Relaxed structures from a DFT study of P on As's site at the antiphase boundary on (110) in InAs (F-43m)

They can include metastable forms and reference structures, such as a clean host or a free molecule. Learned potentials proposed many of the starting structures, and made any amorphous part.

A guest at one site (As63In64P), relaxed in r2SCAN:
128
Lattice="8.6396 -6.1091 0 8.6396 6.1091 0 0 0 34.6394" pbc="T T T"
As 4.321 -1.241 1.015
As 8.637 -1.247 1.014
As 12.962 -1.247 1.014
As 8.639 4.868 1.015
In 6.476 -2.775 1.088
In 10.8 -2.769 1.097
In 6.483 3.334 1.088
In 10.8 3.341 1.084
In 8.638 -5.818 3.164
In 4.321 0.291 3.164
In 8.645 0.279 3.167
In 12.955 0.279 3.167
As 10.8 1.812 3.249
As 6.472 -4.297 3.258
As 10.8 -4.296 3.266
As 6.488 1.812 3.258
As 4.313 -1.208 5.331
As 8.652 -1.24 5.325
As 12.947 -1.24 5.325
As 8.647 4.901 5.331
In 6.474 -2.73 5.41
In 6.486 3.379 5.41
In 10.8 3.373 5.399
In 10.8 -2.785 5.458
As 6.501 -4.387 7.531
As 6.46 1.722 7.531
As 10.8 1.722 7.529
In 8.707 -5.919 7.581
P 10.8 -4.366 7.555
In 4.254 0.191 7.581
In 8.63 0.15 7.572
In 12.971 0.15 7.572
As 10.8 -3.277 9.639
In 4.308 -1.656 9.645
In 8.64 -1.677 9.645
In 12.961 -1.677 9.644
In 8.653 4.452 9.645
As 6.469 -3.239 9.698
As 6.491 2.87 9.698
As 10.8 2.857 9.704
In 2.161 1.21 11.813
In 6.489 1.216 11.828
In 10.801 1.211 11.835
In 15.111 1.216 11.828
As 4.326 -0.301 11.916
As 8.645 -0.313 11.912
As 12.956 -0.314 11.912
As 8.635 5.809 11.916
As 6.478 -3.344 13.989
As 10.8 -3.344 13.974
As 6.484 2.766 13.989
As 10.8 2.77 13.989
In 4.321 -1.813 14.076
In 8.64 -1.82 14.075
In 12.961 -1.82 14.075
In 8.64 4.296 14.076
In 2.161 1.242 16.147
As 4.321 -0.285 16.227
As 8.642 -0.288 16.225
As 12.959 -0.288 16.225
In 6.482 1.241 16.156
In 10.8 1.242 16.155
In 15.119 1.241 16.156
As 8.64 5.824 16.227
As 6.48 -3.341 18.32
As 10.8 -3.342 18.315
As 6.481 2.768 18.32
As 10.8 2.767 18.32
In 4.32 -1.813 18.391
In 8.641 -1.814 18.39
In 12.96 -1.814 18.39
In 8.641 4.296 18.391
In 2.161 1.238 20.468
In 6.481 1.237 20.471
In 10.8 1.237 20.471
In 15.12 1.237 20.471
As 4.32 -0.288 20.559
As 8.64 -0.289 20.558
As 12.96 -0.289 20.558
As 8.64 5.821 20.559
As 6.48 -3.363 22.632
As 10.8 -3.363 22.631
As 6.481 2.747 22.632
As 10.8 2.746 22.632
In 4.32 -1.844 22.716
In 8.64 -1.844 22.716
In 12.96 -1.844 22.716
In 8.64 4.266 22.716
As 4.32 -0.198 24.851
As 8.64 -0.199 24.851
As 12.96 -0.199 24.851
In 2.16 1.381 24.898
In 6.481 1.381 24.898
In 10.8 1.381 24.898
In 15.119 1.381 24.898
As 8.64 5.911 24.851
In 6.48 -2.91 26.983
In 10.8 -2.91 26.984
As 4.32 -1.33 27.029
As 8.64 -1.331 27.029
As 12.96 -1.331 27.029
In 6.48 3.199 26.983
In 10.8 3.199 26.982
As 8.64 4.779 27.029
In 8.64 -5.794 29.165
As 6.48 -4.276 29.249
In 4.32 0.315 29.165
In 8.64 0.314 29.165
In 12.96 0.314 29.165
As 6.48 1.833 29.249
As 10.8 1.833 29.248
As 10.8 -4.275 29.25
As 4.319 -1.24 31.322
As 8.64 -1.241 31.322
As 12.959 -1.241 31.322
As 8.64 4.869 31.322
In 6.479 -2.766 31.41
In 10.8 -2.768 31.414
In 6.481 3.343 31.41
In 10.8 3.342 31.409
In 8.64 -5.824 33.49
In 4.32 0.285 33.49
In 8.64 0.283 33.49
In 12.96 0.283 33.49
As 6.479 -4.298 33.56
As 10.8 -4.296 33.568
As 6.481 1.811 33.56
As 10.8 1.811 33.561

A guest at one site (As63In64P), relaxed in r2SCAN:
128
Lattice="8.6396 -6.1091 0 8.6396 6.1091 0 0 0 34.6394" pbc="T T T"
As 4.313 -1.237 1.02
As 8.641 -1.235 1.032
As 12.968 -1.237 1.02
As 8.64 4.87 1.012
In 6.479 -2.76 1.084
In 10.802 -2.76 1.085
In 6.485 3.337 1.088
In 10.795 3.338 1.088
In 8.64 -5.814 3.158
In 4.314 0.303 3.167
In 8.64 0.26 3.212
In 12.967 0.304 3.166
As 6.489 -4.277 3.256
As 10.792 -4.279 3.255
As 6.489 1.806 3.255
As 10.792 1.807 3.254
As 4.335 -1.219 5.316
P 8.64 -1.219 5.311
As 12.946 -1.219 5.314
As 8.64 4.89 5.315
In 6.53 -2.695 5.396
In 10.749 -2.695 5.394
In 6.473 3.374 5.399
In 10.808 3.374 5.398
As 6.49 -4.364 7.517
As 10.791 -4.363 7.518
In 8.641 0.111 7.519
As 6.485 1.713 7.517
As 10.796 1.714 7.517
In 8.641 -5.954 7.576
In 4.308 0.16 7.572
In 12.971 0.159 7.569
In 4.31 -1.671 9.648
In 8.64 -1.668 9.642
In 12.97 -1.671 9.646
As 6.478 -3.243 9.7
As 10.802 -3.244 9.702
As 6.486 2.848 9.694
As 10.793 2.849 9.694
In 8.639 4.436 9.651
In 2.161 1.211 11.831
In 6.479 1.208 11.832
In 10.802 1.207 11.832
In 15.12 1.212 11.831
As 4.318 -0.311 11.917
As 8.64 -0.308 11.91
As 12.963 -0.311 11.915
As 8.64 5.801 11.917
As 6.48 -3.346 13.99
As 10.801 -3.346 13.99
As 6.481 2.762 13.989
As 10.8 2.761 13.989
In 4.319 -1.821 14.078
In 8.64 -1.821 14.071
In 12.961 -1.82 14.077
In 8.64 4.289 14.076
As 4.32 -0.291 16.229
As 8.64 -0.292 16.224
As 12.96 -0.291 16.228
In 2.16 1.237 16.157
In 6.481 1.236 16.157
In 10.8 1.236 16.157
In 15.121 1.237 16.157
As 8.64 5.817 16.228
As 6.48 -3.346 18.322
As 10.8 -3.345 18.322
As 6.481 2.763 18.321
As 10.8 2.763 18.322
In 4.32 -1.818 18.393
In 8.64 -1.818 18.39
In 12.96 -1.818 18.392
In 8.64 4.291 18.393
In 2.16 1.234 20.473
In 6.48 1.234 20.473
In 10.8 1.233 20.473
In 15.12 1.234 20.473
As 4.32 -0.292 20.561
As 8.64 -0.293 20.559
As 12.96 -0.292 20.56
As 8.64 5.817 20.56
As 6.48 -3.365 22.634
As 10.8 -3.365 22.634
As 6.481 2.744 22.634
As 10.8 2.744 22.634
In 4.32 -1.846 22.718
In 8.64 -1.846 22.718
In 12.96 -1.846 22.718
In 8.64 4.263 22.718
As 4.32 -0.199 24.853
As 8.64 -0.199 24.854
As 12.96 -0.199 24.853
In 2.16 1.38 24.9
In 6.48 1.38 24.901
In 10.8 1.38 24.901
In 15.12 1.381 24.9
As 8.64 5.91 24.853
In 6.481 -2.909 26.984
In 10.8 -2.909 26.984
As 4.32 -1.33 27.032
As 8.64 -1.33 27.033
As 12.96 -1.33 27.032
In 6.481 3.199 26.984
In 10.8 3.2 26.984
As 8.64 4.779 27.032
In 8.64 -5.792 29.166
In 4.32 0.317 29.167
In 8.64 0.316 29.17
In 12.961 0.317 29.166
As 6.481 -4.273 29.25
As 10.8 -4.273 29.25
As 6.48 1.835 29.251
As 10.8 1.835 29.25
As 4.319 -1.237 31.324
As 8.641 -1.235 31.332
As 12.961 -1.237 31.324
As 8.641 4.872 31.324
In 6.481 -2.761 31.41
In 10.8 -2.762 31.41
In 6.481 3.345 31.412
In 10.8 3.345 31.411
In 8.64 -5.818 33.49
In 4.317 0.287 33.492
In 8.64 0.29 33.503
In 12.963 0.286 33.492
As 6.48 -4.29 33.562
As 10.8 -4.29 33.562
As 6.478 1.814 33.562
As 10.802 1.814 33.562

A guest at one site (As63In64P), relaxed in r2SCAN:
128
Lattice="8.6396 -6.1091 0 8.6396 6.1091 0 0 0 34.6394" pbc="T T T"
As 8.649 -1.252 1.017
As 12.952 -1.252 1.017
As 4.312 -1.224 1.021
As 8.649 4.886 1.021
In 6.473 -2.755 1.088
In 10.8 -2.798 1.126
In 10.8 3.346 1.081
In 6.488 3.354 1.088
In 8.692 -5.775 3.158
As 6.494 -4.294 3.243
P 10.8 -4.289 3.235
In 4.269 0.334 3.158
In 8.633 0.291 3.156
In 12.968 0.291 3.156
As 6.467 1.815 3.243
As 10.8 1.814 3.243
In 10.8 -2.777 5.341
As 4.312 -1.205 5.301
As 8.651 -1.234 5.304
As 12.95 -1.233 5.304
As 8.649 4.904 5.301
In 6.474 -2.725 5.386
In 6.487 3.384 5.386
In 10.8 3.375 5.395
As 6.475 -4.382 7.516
As 10.8 -4.391 7.51
As 6.486 1.727 7.516
As 10.8 1.725 7.524
In 8.637 -5.961 7.572
In 4.324 0.147 7.572
In 8.645 0.141 7.567
In 12.956 0.141 7.568
As 6.478 -3.256 9.698
As 10.8 -3.252 9.686
In 4.323 -1.673 9.654
In 8.637 -1.676 9.651
In 12.963 -1.676 9.651
As 6.483 2.853 9.698
As 10.8 2.859 9.701
In 8.638 4.437 9.654
In 2.161 1.212 11.826
In 6.482 1.209 11.835
In 10.8 1.21 11.834
In 15.119 1.209 11.835
As 4.32 -0.307 11.919
As 8.641 -0.311 11.917
As 12.96 -0.311 11.917
As 8.641 5.802 11.919
As 6.48 -3.345 13.991
As 10.8 -3.346 13.988
As 6.481 2.764 13.991
As 10.8 2.763 13.992
In 4.32 -1.819 14.079
In 8.641 -1.82 14.079
In 12.96 -1.819 14.079
In 8.641 4.29 14.079
As 4.321 -0.288 16.23
As 8.64 -0.289 16.23
As 12.96 -0.289 16.23
In 2.161 1.239 16.157
In 6.481 1.239 16.159
In 10.8 1.238 16.16
In 15.12 1.239 16.159
As 8.64 5.821 16.23
As 6.48 -3.343 18.324
As 10.8 -3.343 18.323
As 6.481 2.766 18.324
As 10.8 2.766 18.324
In 4.32 -1.815 18.395
In 8.64 -1.816 18.395
In 12.96 -1.816 18.395
In 8.64 4.294 18.395
In 2.161 1.236 20.475
In 6.481 1.236 20.475
In 10.8 1.236 20.475
In 15.12 1.236 20.475
As 4.32 -0.29 20.563
As 8.64 -0.29 20.563
As 12.96 -0.29 20.563
As 8.64 5.819 20.563
As 6.48 -3.363 22.636
As 10.8 -3.363 22.637
As 6.481 2.746 22.636
As 10.8 2.746 22.636
In 4.32 -1.844 22.72
In 8.64 -1.844 22.72
In 12.96 -1.844 22.72
In 8.64 4.265 22.72
As 4.32 -0.197 24.855
As 8.64 -0.198 24.855
As 12.96 -0.198 24.855
In 2.161 1.382 24.904
In 6.481 1.381 24.902
In 10.8 1.381 24.902
In 15.12 1.381 24.902
As 8.64 5.912 24.855
In 6.48 -2.909 26.986
In 10.8 -2.91 26.99
As 4.32 -1.329 27.033
As 8.64 -1.33 27.034
As 12.96 -1.331 27.034
In 6.481 3.201 26.986
In 10.8 3.2 26.986
As 8.641 4.78 27.033
In 8.64 -5.792 29.168
In 4.32 0.317 29.168
In 8.64 0.316 29.169
In 12.96 0.315 29.169
As 6.48 -4.274 29.252
As 10.8 -4.273 29.259
As 6.481 1.835 29.252
As 10.8 1.835 29.252
As 4.321 -1.236 31.325
As 8.638 -1.241 31.325
As 12.962 -1.241 31.325
As 8.64 4.874 31.325
In 6.477 -2.767 31.414
In 10.8 -2.762 31.421
In 6.483 3.342 31.414
In 10.8 3.348 31.411
In 8.639 -5.817 33.491
In 4.322 0.292 33.491
In 8.645 0.282 33.494
In 12.955 0.282 33.494
As 6.473 -4.293 33.568
As 10.8 -4.292 33.575
As 6.488 1.816 33.568
As 10.8 1.815 33.56

A guest at one site (As63In64P), relaxed in r2SCAN:
128
Lattice="8.6396 -6.1091 0 8.6396 6.1091 0 0 0 34.6394" pbc="T T T"
As 4.335 -1.24 1.006
P 8.64 -1.237 1.01
As 12.946 -1.24 1.006
As 8.64 4.868 1.005
In 6.531 -2.725 1.074
In 10.749 -2.725 1.074
In 6.472 3.344 1.077
In 10.808 3.344 1.077
In 4.313 0.304 3.145
In 8.64 0.258 3.104
In 12.967 0.304 3.144
In 8.64 -5.813 3.151
As 6.489 -4.276 3.228
As 10.792 -4.276 3.228
As 6.49 1.804 3.232
As 10.791 1.804 3.231
As 4.312 -1.218 5.3
As 8.64 -1.217 5.292
As 12.968 -1.218 5.3
As 8.64 4.891 5.308
In 6.478 -2.732 5.39
In 10.802 -2.732 5.39
In 6.486 3.365 5.386
In 10.795 3.366 5.386
As 6.479 -4.381 7.523
As 10.801 -4.381 7.523
As 6.478 1.722 7.522
As 10.802 1.722 7.522
In 8.64 -5.96 7.572
In 4.317 0.143 7.568
In 8.64 0.146 7.56
In 12.963 0.143 7.568
In 8.64 -1.672 9.647
As 6.48 -3.25 9.701
As 10.8 -3.25 9.702
In 4.319 -1.673 9.654
In 12.961 -1.673 9.654
As 6.48 2.856 9.699
As 10.8 2.856 9.7
In 8.64 4.436 9.653
In 2.16 1.211 11.836
In 6.48 1.211 11.835
In 10.8 1.211 11.835
In 15.12 1.211 11.836
As 4.32 -0.307 11.92
As 8.64 -0.308 11.915
As 12.96 -0.308 11.919
As 8.64 5.801 11.919
As 6.48 -3.344 13.993
As 10.8 -3.344 13.993
As 6.48 2.765 13.993
As 10.8 2.765 13.993
In 4.32 -1.818 14.08
In 8.64 -1.817 14.078
In 12.96 -1.818 14.08
In 8.64 4.291 14.08
As 4.32 -0.288 16.232
As 8.64 -0.288 16.23
As 12.96 -0.288 16.231
In 2.16 1.24 16.161
In 6.48 1.239 16.16
In 10.8 1.239 16.16
In 15.12 1.24 16.161
As 8.64 5.821 16.232
As 6.48 -3.342 18.325
As 10.8 -3.342 18.325
As 6.48 2.766 18.325
As 10.8 2.766 18.325
In 4.32 -1.815 18.396
In 8.64 -1.815 18.396
In 12.96 -1.815 18.396
In 8.64 4.294 18.396
In 2.16 1.237 20.476
In 6.48 1.236 20.477
In 10.8 1.236 20.477
In 15.12 1.237 20.476
As 4.32 -0.29 20.564
As 8.64 -0.29 20.565
As 12.96 -0.29 20.564
As 8.64 5.819 20.564
As 6.48 -3.362 22.637
As 10.8 -3.362 22.637
As 6.48 2.746 22.638
As 10.8 2.746 22.638
In 4.32 -1.844 22.721
In 8.64 -1.843 22.724
In 12.96 -1.844 22.721
In 8.64 4.265 22.721
As 4.32 -0.197 24.856
As 8.64 -0.198 24.861
As 12.96 -0.197 24.856
In 2.16 1.382 24.903
In 6.48 1.381 24.904
In 10.8 1.381 24.904
In 15.12 1.382 24.903
As 8.64 5.911 24.856
In 6.48 -2.908 26.986
In 10.8 -2.908 26.986
As 4.32 -1.33 27.034
As 8.64 -1.33 27.041
As 12.961 -1.33 27.034
In 6.481 3.2 26.988
In 10.8 3.2 26.987
As 8.64 4.78 27.035
In 8.64 -5.79 29.168
In 4.317 0.313 29.171
In 8.64 0.317 29.18
In 12.963 0.313 29.171
As 6.48 -4.271 29.252
As 10.801 -4.271 29.252
As 6.478 1.832 29.252
As 10.802 1.832 29.252
As 4.312 -1.237 31.331
As 8.64 -1.235 31.343
As 12.968 -1.237 31.331
As 8.64 4.871 31.322
In 6.479 -2.758 31.41
In 10.802 -2.758 31.41
In 6.486 3.338 31.414
In 10.795 3.338 31.414
In 8.64 -5.818 33.485
In 4.313 0.3 33.494
In 8.64 0.253 33.541
In 12.967 0.3 33.494
As 6.489 -4.28 33.566
As 10.792 -4.28 33.566
As 6.489 1.803 33.565
As 10.791 1.803 33.565
